Relaxed point defects in WTa2O8 (Cmm2)

Each is one defect in a periodic cell, named by the atoms that it adds and removes. Nearby atoms may have rearranged, and its site needn't be the most stable one. Unless it was free, the lattice is the bulk crystal's, which may come from another functional.

One interstitial He atom (HeO48Ta12W6), relaxed in r2SCAN with the lattice free:
67
Lattice="-3.3012 -5.1201 -7.7115 -6.6145 -0.0001 7.7167 6.6268 -0.0001 -30.8563" pbc="T T T"
Ta 3.313 -1.926 -30.863
O 2.072 -3.738 -30.801
O 0.012 -3.091 -28.901
O 3.338 -2.129 -28.901
O 2.079 -3.738 -26.953
Ta 0.025 -3.272 -27.014
Ta 3.334 -1.926 -27.016
O 1.281 -1.477 -26.987
O 3.328 -0.038 -27.004
O -2.032 -3.728 -26.946
O 0.032 -3.091 -25.044
O 3.314 -2.105 -25.047
Ta 0.011 -3.272 -23.157
O -2.041 -3.725 -23.1
O -1.234 -1.453 -23.122
O 1.268 -1.475 -23.074
O 3.316 -0.038 -23.143
W 0.023 -0.039 -22.852
O 0.011 -3.072 -21.189
O 0.011 -0.038 -21.106
Ta 0.02 -3.272 -19.305
O 3.322 -0.038 -19.282
O -2.034 -3.729 -19.23
O -1.231 -1.461 -19.236
O 1.269 -1.469 -19.234
W 0.02 -0.038 -18.993
O -0.013 -3.097 -17.328
O 0.016 -0.038 -17.247
O -4.548 -3.738 -15.381
O -2.051 -3.724 -15.375
Ta 0 -3.272 -15.435
Ta -3.299 -1.924 -15.441
O -1.242 -1.459 -15.373
O 1.26 -1.472 -15.389
W 0.014 -0.039 -15.136
O -3.302 -2.106 -13.472
O 0.031 -0.038 -13.391
O -2.032 -3.719 -11.559
Ta -3.289 -1.923 -11.586
O -4.534 -3.742 -11.493
O -1.234 -1.458 -11.524
W 0.018 -0.038 -11.278
O -3.281 -2.106 -9.616
O 0.02 -0.038 -9.531
O -4.547 -3.745 -7.695
Ta -3.303 -1.926 -7.729
O -1.247 -1.459 -7.67
O -3.305 -0.039 -7.696
O -2.045 -3.722 -7.646
W 0.001 -0.039 -7.424
O -6.59 -3.068 -5.757
O -3.303 -2.125 -5.761
O 0 -0.038 -5.679
Ta -6.594 -3.269 -3.871
Ta -3.293 -1.924 -3.877
O -3.301 -0.038 -3.917
O -4.545 -3.735 -3.808
O -5.347 -1.467 -3.801
O -1.233 -1.455 -3.782
W 0.043 -0.037 -3.571
O -6.614 -3.092 -1.903
O -3.327 -2.1 -1.9
He -2.12 -0.038 -1.888
O 0.149 -0.038 -1.829
Ta -6.612 -3.273 -0.013
O -5.364 -1.473 0.053
O -3.323 -0.039 0.082
